Relaxed structures: Fm-3m PbS(111) on P-3m1 La2O2Se(0001)

2 cells of PbS(111) on 2 of La2O2Se(0001), with [10-1] along [11-20]; the film is strained by −3.1% and −3.1% in the plane and +3.8% along its normal. The learned potential PET-MAD placed the film on the substrate, for up to three pairs of terminations. DFT then relaxed up to 6 Å on each side of the interface, with the rest of the substrate held and the rest of the film rigid, and the same atoms of each slab alone.

The interface (12 La, 12 O, 14 Pb, 14 S and 6 Se atoms), relaxed in r2SCAN+rVV10:
58
Lattice="4.074 0 0 0 7.0564 0 0 0 60.48" pbc="T T F"
O 4.072 2.351 7.314
O 2.035 5.879 7.314
La 2.034 1.176 7.859
La 4.071 4.704 7.859
Se 4.073 0.003 9.939
Se 2.036 3.531 9.939
La 0 2.352 12.012
La 2.037 5.88 12.012
O 2.037 1.176 12.643
O 0 4.704 12.643
O 0 2.352 14.412
O 2.037 5.88 14.412
La 2.037 1.176 15.043
La 0 4.704 15.043
Se 0 0 17.104
Se 2.037 3.528 17.104
La 0 2.352 19.165
La 2.037 5.88 19.165
O 2.037 1.176 19.795
O 0 4.704 19.795
O 0 2.352 21.565
O 2.037 5.88 21.565
La 2.037 1.176 22.199
La 4.074 4.706 22.196
Se 2.035 3.551 24.257
Se 4.072 7.037 24.262
La 4.07 2.333 26.253
La 2.034 5.922 26.387
O 2.034 1.182 26.802
O 4.071 4.7 26.905
Pb 2.028 3.525 28.966
S 4.066 2.255 30.247
S 2.028 5.827 30.262
Pb 4.064 4.729 31.974
Pb 2.028 1.107 32.125
S 2.028 3.446 33.848
S 4.065 7.007 33.806
Pb 4.065 2.291 35.599
Pb 2.028 5.819 35.599
S 2.028 1.115 37.38
S 4.065 4.643 37.38
Pb 2.028 3.467 39.162
Pb 4.065 6.995 39.162
S 4.065 2.291 40.943
S 2.028 5.819 40.943
Pb 2.028 1.115 42.724
Pb 4.065 4.643 42.724
S 2.028 3.467 44.505
S 4.065 6.995 44.505
Pb 4.065 2.291 46.286
Pb 2.028 5.819 46.286
S 2.029 1.162 48.011
S 4.066 4.583 48.146
Pb 2.032 3.46 49.848
Pb 4.068 6.958 49.886
S 2.032 5.878 51.537
S 4.068 2.163 51.818
Pb 2.031 0.913 53.128

The strained slab of Fm-3m PbS(111) alone (14 Pb and 14 S atoms), relaxed in r2SCAN+rVV10:
28
Lattice="4.074 0 0 0 7.0564 0 0 0 38.4" pbc="T T F"
Pb 2.027 3.66 7.08
S 4.063 2.381 8.351
S 2.026 5.801 8.629
Pb 2.026 1.119 10.323
Pb 4.063 4.686 10.27
S 4.063 7.042 11.991
S 2.026 3.446 12.154
Pb 4.062 2.294 13.857
Pb 2.026 5.822 13.857
S 2.026 1.118 15.638
S 4.062 4.646 15.638
Pb 2.026 3.47 17.419
Pb 4.062 6.998 17.419
S 4.062 2.294 19.2
S 2.026 5.822 19.2
Pb 2.026 1.118 20.981
Pb 4.062 4.646 20.981
S 2.026 3.47 22.762
S 4.062 6.998 22.762
Pb 4.062 2.294 24.543
Pb 2.026 5.822 24.543
S 2.027 1.164 26.268
S 4.064 4.585 26.403
Pb 2.03 3.463 28.105
Pb 4.066 6.961 28.143
S 2.03 5.881 29.795
S 4.065 2.166 30.075
Pb 2.029 0.916 31.385
